Relaxed structures: P63/mmc Hf(10-10) on P63mc AlN(10-10)

1 cell of Hf(10-10) on 1 of AlN(10-10), with [1-210] along [1-210]; the film is strained by −1.0% and −2.5% in the plane and +1.5% along its normal. The learned potential PET-MAD placed the film on the substrate, for up to three pairs of terminations. DFT then relaxed up to 6 Å on each side of the interface, with the rest of the substrate held and the rest of the film rigid, and the same atoms of each slab alone.

The interface (Al14Hf10N14), relaxed in r2SCAN+rVV10:
38
Lattice="3.1016 0 0 0 4.9718 0 0 0 44.8" pbc="T T F"
N 3.1 3.088 6.837
Al 3.099 4.838 7.033
Al 1.55 2.504 7.603
N 1.548 0.605 7.666
N 1.55 3.065 9.476
Al 1.55 4.949 9.512
N 3.1 0.586 10.363
Al 3.1 2.49 10.359
N 0 3.066 12.157
Al 0 4.963 12.157
N 1.551 0.58 13.053
Al 1.551 2.478 13.053
N 1.551 3.066 14.843
Al 1.551 4.963 14.843
N 0 0.58 15.739
Al 0 2.478 15.739
N 0 3.066 17.529
Al 0 4.963 17.529
N 1.551 0.58 18.425
Al 1.551 2.478 18.425
N 1.551 3.064 20.221
Al 1.551 4.961 20.214
N 0 0.578 21.102
Al 0 2.473 21.125
N 0 3.08 22.917
Al 0 4.963 22.888
N 1.551 0.606 23.747
Al 1.551 2.536 23.882
Hf 1.551 0.343 25.789
Hf 0 2.82 26.789
Hf 0 0.323 28.588
Hf 1.551 2.81 29.561
Hf 1.552 0.327 31.361
Hf 0 2.813 32.37
Hf 3.099 0.329 34.141
Hf 1.545 2.817 35.191
Hf 1.542 0.329 36.932
Hf 3.09 2.819 37.906

The strained slab of P63/mmc Hf(10-10) alone (Hf10), relaxed in r2SCAN+rVV10:
10
Lattice="3.1016 0 0 0 4.9718 0 0 0 25.6" pbc="T T F"
Hf 1.552 0.292 6.778
Hf 0 2.776 7.74
Hf 0 0.289 9.498
Hf 1.551 2.775 10.514
Hf 1.554 0.288 12.299
Hf 0.002 2.774 13.309
Hf 3.101 0.29 15.08
Hf 1.547 2.778 16.13
Hf 1.544 0.29 17.87
Hf 3.092 2.78 18.844
